Relaxed structures from a DFT study of interstitial H near the interface of amorphous Al2O3 on amorphous In3GaZn2O8

They can include metastable forms and reference structures, such as a clean host or a free molecule. Learned potentials proposed many of the starting structures, and made any amorphous part.

A periodic cell (Al104Ga20HIn60O316Zn40, net moment 1 μB), relaxed in HSE06:
541
Lattice="11 11 0 -11 11 0 0 0 26.1985" pbc="T T T"
O -3.463 9.467 0.244
O 7.54 9.468 0.242
O 0.328 10.062 0.205
O 0.328 21.056 0.202
In -2.755 3.522 0.394
In -2.759 14.525 0.405
O -5.468 7.183 0.61
O 5.531 7.19 0.618
In 2.583 3.751 0.665
In 2.585 14.75 0.657
Zn -4.075 11.225 0.804
Zn 6.928 11.227 0.798
Zn -7.403 11.336 0.771
Zn 3.596 11.336 0.765
O -1.757 5.167 1.026
Ga -5.257 5.302 1.044
O -1.755 16.168 1.032
Ga -5.258 16.307 1.049
In 3.461 7.467 1.094
O 1.307 7.71 1.133
In -1.621 9.088 1.081
O -5.008 14.194 1.141
O 5.992 14.194 1.134
In 3.464 18.464 1.094
O 1.311 18.707 1.133
In -1.618 20.086 1.078
O 3.871 5.224 1.418
In 0.101 6.006 1.418
O 3.872 16.221 1.414
In 0.105 17.003 1.419
Zn 0.058 2.405 1.613
Zn 0.061 13.409 1.614
O -1.815 2.255 1.707
O -7.729 9.668 1.746
O 3.269 9.672 1.746
O -1.811 13.257 1.712
Zn -9.667 9.707 1.95
O -7.697 13.03 1.921
O 3.302 13.029 1.915
Zn 1.332 9.71 1.951
O 1.053 3.965 2.273
O 1.055 14.97 2.27
O -1.534 7.485 2.402
O -5.139 11.127 2.433
O 5.864 11.126 2.427
O -1.53 18.486 2.402
O -2.138 10.494 2.582
O 8.865 10.492 2.58
O -10.131 11.786 2.573
O 0.869 11.789 2.575
Zn -2.529 5.721 2.728
Zn -2.525 16.724 2.732
O -4.469 5.668 2.752
In -5.637 13.127 2.777
In 5.365 13.124 2.769
O -4.467 16.67 2.754
O -7.085 7.261 3.148
O 3.91 7.264 3.148
Zn 4.133 5.174 3.423
Zn 4.135 16.168 3.42
Zn -2.119 2.701 3.541
Ga -0.667 11.08 3.505
Ga 10.333 11.077 3.506
Ga -8.648 12.528 3.479
Ga 2.355 12.531 3.478
Zn -2.118 13.702 3.546
O 0.575 6.491 3.606
In -6.738 9.434 3.582
O 0.255 9.433 3.637
In 4.261 9.434 3.581
O 0.579 17.492 3.609
O 0.259 20.432 3.638
O -1.555 4.486 4.024
O -3.834 12.956 3.954
O 7.167 12.954 3.951
O -1.552 15.486 4.027
Ga -0.792 7.725 4.111
Ga -0.788 18.727 4.112
O -4.861 8.927 4.195
O 6.138 8.928 4.196
In -3.739 10.695 4.16
In 7.261 10.694 4.155
O -6.259 14.506 4.183
O 4.742 14.5 4.175
In 0.655 4.425 4.312
Zn 2.318 7.092 4.298
O -7.476 11.334 4.293
O 3.528 11.336 4.29
In 0.658 15.426 4.311
Zn 2.323 18.09 4.299
O -0.96 1.469 4.616
In -4.564 6.9 4.586
In 6.439 6.902 4.587
O -0.96 12.468 4.62
O 2.672 5.258 4.835
O 2.677 16.256 4.834
O 1.776 2.57 4.887
O 1.776 13.571 4.887
O -2.455 7.134 4.996
O -2.452 18.135 4.995
O -8.056 8.688 5.234
O 2.94 8.69 5.232
Zn 1.184 9.481 5.393
Zn 1.188 20.48 5.393
O -2.18 10.165 5.6
O 8.822 10.165 5.595
In -4.685 13.881 5.62
In 6.312 13.881 5.615
O -4.138 4.992 5.681
O -4.134 15.993 5.683
O -0.161 8.09 5.891
O -0.159 19.091 5.893
Zn -6.668 11.501 6.047
O -4.649 11.488 5.997
Zn 4.332 11.504 6.045
O 6.352 11.489 5.994
In -2.035 4.971 6.058
In -2.031 15.969 6.061
In 3.12 3.876 6.224
In 3.114 14.88 6.231
O 0.113 4.853 6.284
O -5.831 6.934 6.266
O 5.168 6.933 6.263
O 0.119 15.853 6.285
Zn 1.165 1.586 6.528
In -1.843 12.039 6.492
In 9.155 12.041 6.487
Zn 1.163 12.588 6.529
O -6.479 13.386 6.611
O 4.518 13.39 6.609
O -2.887 2.941 6.751
In -2.117 8.398 6.835
O -2.885 13.941 6.755
In -2.115 19.399 6.833
O -9.836 10.651 6.877
O 1.157 10.652 6.876
Zn 0.374 6.569 7.067
In -7.108 8.248 7.123
In 3.891 8.247 7.119
Zn 0.376 17.57 7.068
Zn -5.141 5.465 7.312
Zn -5.138 16.467 7.311
O -0.402 2.034 7.491
O -0.403 13.038 7.493
O -1.654 6.406 7.639
O -6.678 10.278 7.601
O 4.322 10.277 7.597
O -1.651 17.407 7.64
O 2.128 2.817 7.755
O 2.126 13.816 7.76
O 1.785 7.755 7.864
O 1.785 18.755 7.867
O -3.82 8.734 7.969
O 7.181 8.732 7.965
In 6.446 10.748 8
In -4.554 10.75 8.003
O 4.171 4.704 8.076
O 4.167 15.706 8.079
Ga 0.932 9.461 8.228
Ga 0.933 20.462 8.229
O -2.634 11.55 8.407
O 8.365 11.549 8.402
In -6.993 13.523 8.701
In 4.008 13.521 8.701
O -0.816 9.13 8.791
In 7.778 13.768 8.85
O -0.816 20.132 8.792
O -4.181 4.814 8.919
O -5.041 12.707 8.932
O 5.958 12.706 8.93
In -3.22 13.769 8.854
O -4.178 15.815 8.919
In 0.365 2.995 9.111
In 0.364 13.995 9.116
O -6.623 8.012 9.217
O 4.378 8.01 9.213
Zn -2.368 5.585 9.25
Zn -2.365 16.585 9.251
O -1.568 3.83 9.714
O -1.567 14.831 9.722
Zn 2.256 7.505 9.816
O -9.167 9.632 9.838
O 1.834 9.631 9.837
In 3.97 10.079 9.849
Zn 2.255 18.505 9.82
In -4.447 8.134 9.863
In 6.554 8.131 9.86
In -7.032 10.082 9.853
In 4.799 5.21 10.04
O -7.708 12.039 9.972
O 3.293 12.035 9.969
In 4.796 16.211 10.043
O -4.922 10.16 10.174
O 6.08 10.157 10.17
In -1.734 11.089 10.2
In 9.266 11.087 10.195
O -0.11 1.291 10.332
Ga -0.867 8.054 10.344
O -0.108 12.289 10.335
Ga -0.867 19.056 10.345
O 1.789 3.768 10.394
O -2.512 7.19 10.408
O 1.782 14.773 10.4
O -2.511 18.19 10.409
O 0.506 6.913 10.636
O 0.505 17.914 10.641
Zn -9.456 11.433 10.662
Zn 1.548 11.433 10.663
O -6.407 14.26 10.71
O 4.589 14.26 10.709
Zn -5.053 12.647 10.93
Zn 5.946 12.646 10.928
O -3.033 12.68 10.896
O 7.965 12.677 10.889
O 3.189 6.317 11.047
O -5.015 6.509 11.133
O 5.989 6.506 11.132
O 3.186 17.318 11.052
O -1.177 9.514 11.524
O -1.177 20.515 11.524
Ga -8.037 13.821 11.57
Ga 2.959 13.829 11.573
In 1.392 5.334 11.849
In -1.8 2.975 11.884
In -1.799 13.975 11.896
In 1.387 16.337 11.859
O -7.286 9.531 12.014
O 3.717 9.527 12.012
Zn -3.162 6.416 12.158
Zn -3.16 17.416 12.159
In -6.537 7.478 12.291
In 4.466 7.476 12.288
O -8.901 12.351 12.304
O 2.1 12.355 12.303
O -0.171 3.998 12.435
O -0.174 15 12.455
O -3.06 4.552 12.623
O -3.049 15.557 12.644
O -4.795 8.54 12.732
O 6.208 8.538 12.73
O -5.655 12.218 12.695
O 5.349 12.216 12.694
O 2.887 4.144 12.846
Zn -5.494 10.329 12.801
Zn 5.509 10.328 12.799
O 2.888 15.15 12.849
O -0.977 1.415 13.308
Ga -1.095 8.974 13.309
O -0.973 12.416 13.317
Ga -1.094 19.973 13.309
O -2.324 7.594 13.512
O -2.322 18.591 13.514
Ga 0.843 1.456 13.6
Ga 0.848 12.456 13.605
O 0.608 8.394 13.746
In -8.545 9.448 13.661
In 2.455 9.441 13.655
O 0.609 19.397 13.749
O 0.859 5.686 13.999
O 3.396 7.519 14.005
O 0.859 16.687 14.009
O 3.396 18.529 14.011
Al -0.054 4.225 14.16
Ga -5.1 13.028 14.218
Ga 5.903 13.033 14.214
Al -0.048 15.222 14.181
Al -3.49 4.213 14.298
O -5.331 14.874 14.261
O 5.673 14.876 14.256
Al -3.5 15.208 14.309
Zn 3.837 4.468 14.386
Zn 3.843 15.47 14.388
O -3.294 13.413 14.464
O 7.708 13.415 14.463
In -3.889 8.519 14.604
In 7.111 8.515 14.602
O -9.646 10.97 14.564
O 1.359 10.963 14.558
O 0.937 2.896 14.741
O -4.654 10.467 14.688
O 6.353 10.464 14.686
O 0.95 13.892 14.747
O -1.584 9.943 14.83
O 9.415 9.943 14.829
Al 0.731 7.096 14.952
Al 0.733 18.099 14.957
O -1.56 4.491 15.052
O -1.543 15.475 15.104
In -1.853 12.088 15.223
In 9.146 12.087 15.213
O -3.729 5.694 15.372
O -3.723 16.685 15.383
O -7.948 9.383 15.729
O 3.057 9.374 15.72
O 4.041 5.769 15.915
O -0.81 7.26 15.866
Al -7.372 7.634 15.857
Al 3.627 7.627 15.851
O 5.614 7.676 15.949
O -5.755 12.575 15.942
O 5.254 12.574 15.939
O 4.044 16.773 15.915
O -0.807 18.263 15.869
Al -2.038 5.968 15.961
O -5.387 7.682 15.954
Al -2.036 16.975 15.978
O 1.909 6.876 16.213
O 1.912 17.881 16.217
O 3.006 3.531 16.287
Al -1.242 8.969 16.308
Al -9.183 10.535 16.268
Al 1.825 10.529 16.261
Al -4.852 11.07 16.308
Al 6.152 11.067 16.304
O 3.016 14.533 16.291
Al -1.245 19.971 16.309
Al -5.241 5.86 16.406
Al 5.756 5.856 16.407
Al 1.217 2.652 16.502
Al 1.232 13.649 16.512
O -2.932 8.486 16.625
O 8.068 8.476 16.623
O -0.618 2.076 16.683
Al 2.37 5.196 16.706
O -0.604 13.072 16.685
Al 2.376 16.199 16.704
O -3.174 11.42 16.795
O 7.833 11.413 16.794
O 0.287 9.725 16.929
O 2.061 12.145 16.878
O -8.958 12.153 16.888
O 0.279 20.732 16.935
O 0.645 4.323 17.044
Al -6.465 13.874 16.964
Al 4.545 13.874 16.961
O 0.653 15.329 17.034
O -5.275 15.188 17.238
O 5.732 15.191 17.234
Al -1.226 3.593 17.393
O 5.494 9.848 17.396
O -5.511 9.852 17.401
Al -1.221 14.606 17.359
O -2.113 5.176 17.545
Al -4.473 8.283 17.495
Al 6.527 8.278 17.494
O -2.108 16.19 17.567
O -2.957 13.912 17.798
O 8.037 13.903 17.831
O -7.165 7.762 17.867
O 3.841 7.755 17.865
O -4.387 6.421 17.971
O -4.391 17.419 17.969
Al -3.739 4.474 18.118
Al -3.74 15.475 18.115
O -8.422 10.275 18.219
O 2.589 10.267 18.21
Al -6.929 9.416 18.339
Al 4.079 9.409 18.339
Al 7.911 12.248 18.345
Al -3.091 12.261 18.346
O 2.534 5.316 18.457
O -6.811 13.049 18.461
O 4.203 13.044 18.456
O 2.534 16.32 18.456
Al 0.832 9.634 18.665
Al 2.542 12.143 18.708
Al -8.47 12.151 18.716
Al 0.821 20.641 18.673
O 1.419 2.592 18.818
O 1.431 13.592 18.79
Al 2.695 6.976 18.954
Al 2.687 17.98 18.952
Al 1.089 4.389 19.085
Al 1.087 15.39 19.075
O -0.808 3.515 19.186
O 1.318 8.018 19.163
O -4.2 8.565 19.249
O 6.797 8.56 19.249
O -4.55 11.641 19.154
O 6.461 11.632 19.161
O -0.798 14.513 19.164
O 1.31 19.023 19.164
O -0.852 9.108 19.265
O -1.646 11.87 19.304
O -0.862 20.118 19.273
O 0.026 5.777 19.449
O 9.32 11.911 19.366
O 0.027 16.779 19.449
Al -0.123 1.875 19.544
O 0.795 11.225 19.55
Al -0.111 12.868 19.508
O -10.229 11.227 19.564
Al -3.806 6.835 19.696
Al -3.81 17.83 19.697
O -3.519 4.776 19.873
Al -1.582 5.068 19.948
Al -0.349 7.461 19.906
O -3.532 15.779 19.87
Al -1.583 16.065 19.933
Al -0.357 18.464 19.907
O -2.093 6.837 20.029
Al -5.946 12.581 19.973
Al 5.067 12.577 19.968
O -2.096 17.834 20.026
O -6.494 9.398 20.133
O 4.508 9.395 20.134
Al -1.535 10.368 20.246
Al -4.647 10.032 20.277
Al 6.357 10.025 20.282
Al 9.466 10.382 20.26
O -7.671 11.914 20.405
O 3.338 11.915 20.398
H -2.908 13.416 20.396
O 3.409 17.809 20.55
O 3.409 6.809 20.554
O 1.815 4.345 20.911
O -5.09 6.428 20.878
O 5.906 6.431 20.881
O 1.813 15.338 20.901
O -3.048 10.252 21.048
O -5.151 13.885 20.991
O 5.894 13.873 20.969
O 7.952 10.239 21.055
O 0.426 1.926 21.282
Al -6.198 7.805 21.29
Al 4.799 7.808 21.293
O 0.425 12.925 21.255
Al -4.899 15.681 21.336
Al 6.114 15.673 21.325
Al 0.935 11.214 21.45
O -5.45 11.411 21.378
O 5.553 11.406 21.379
O 2.061 9.853 21.55
Al -7.229 10.517 21.474
Al 3.775 10.52 21.472
Al -10.066 11.212 21.466
O -1.185 4.663 21.628
O 0.127 7.459 21.62
O -8.942 9.848 21.551
O -1.192 15.661 21.618
Al 2.917 16.524 21.642
O 0.123 18.457 21.62
Al 2.913 5.532 21.655
O -0.609 10.432 21.723
O 10.389 10.431 21.738
O -4.862 8.837 21.951
O 6.135 8.835 21.959
Al 1.347 3.126 22.093
Al 1.34 14.121 22.083
O 4.327 4.617 22.237
O 4.333 15.601 22.214
Al -4.52 12.72 22.311
Al 6.488 12.717 22.301
Al 1.671 8.182 22.389
Al 1.672 19.176 22.386
Al 0.078 5.784 22.518
Al 0.077 16.779 22.506
O -7.405 8.286 22.581
O 3.594 8.289 22.584
Al -3.475 9.618 22.637
Al 7.525 9.61 22.643
O -2.867 13.336 22.722
O 8.145 13.322 22.694
O -3.846 4.878 22.835
O 1.849 6.333 22.809
O -3.851 15.886 22.84
O 1.85 17.323 22.797
Al -2.199 4.134 22.983
O -8.27 13.439 23.02
O 2.727 13.44 23.012
Al -2.196 15.156 22.994
O 0.605 4.072 23.336
O -7.045 10.94 23.283
O 3.956 10.943 23.28
O 0.595 15.064 23.328
Al -0.585 10.02 23.418
O -10.008 11.43 23.433
O 0.986 11.438 23.422
Al -0.585 21.009 23.427
O -2.061 8.928 23.452
Al -6.887 14.421 23.527
Al 4.115 14.417 23.514
O -2.061 19.919 23.458
O -4.006 11.109 23.553
O 7.002 11.108 23.554
O -1.233 5.914 23.747
O -5.448 13.404 23.698
O 5.557 13.401 23.686
O -1.241 16.904 23.737
O 0.705 8.828 23.856
Al -8.377 11.874 23.878
Al 2.619 11.874 23.868
O 0.707 19.817 23.856
O -6.035 6.45 24.092
O 4.963 6.459 24.11
Al -4.488 5.779 24.238
Al -6.9 7.916 24.21
Al 4.098 7.925 24.214
Al -4.493 16.781 24.246
Al -5.617 10.816 24.334
Al 5.385 10.821 24.33
Al -2.47 12.539 24.271
Al 8.525 12.526 24.254
Al -1.8 7.408 24.399
Al -1.801 18.398 24.402
O -1.676 3.375 24.603
O -1.194 11.336 24.557
O 9.804 11.33 24.557
O -1.676 14.38 24.615
O -3.492 7.139 24.827
O -5.659 9.113 24.806
O 5.342 9.12 24.808
O -3.492 18.137 24.835
Al 0.061 3.826 24.969
Al 0.064 14.824 24.968
O 2.773 8.062 25.348
O -7.014 14.39 25.311
O 3.989 14.39 25.299
O 2.776 19.05 25.346
Al 0.509 0.59 25.351
Al 0.509 11.591 25.351
O 2.327 11.602 25.541
O -4.421 4.641 25.59
Al 0.971 8.414 25.618
O -8.673 11.606 25.55
O 7.439 12.797 25.642
Al -5.339 13.578 25.597
Al 5.664 13.582 25.588
O -4.422 15.644 25.599
Al 0.975 19.406 25.617
O -3.561 12.796 25.654
O -0.788 7.789 25.782
Al -4.5 8.224 25.812
Al 6.499 8.227 25.814
O -5.833 11.76 25.826
O 5.168 11.765 25.822
O -0.784 18.778 25.781
O 0.427 2.305 25.852
O 0.434 13.306 25.853
O 1.007 4.918 25.982
O 1.01 15.918 25.976
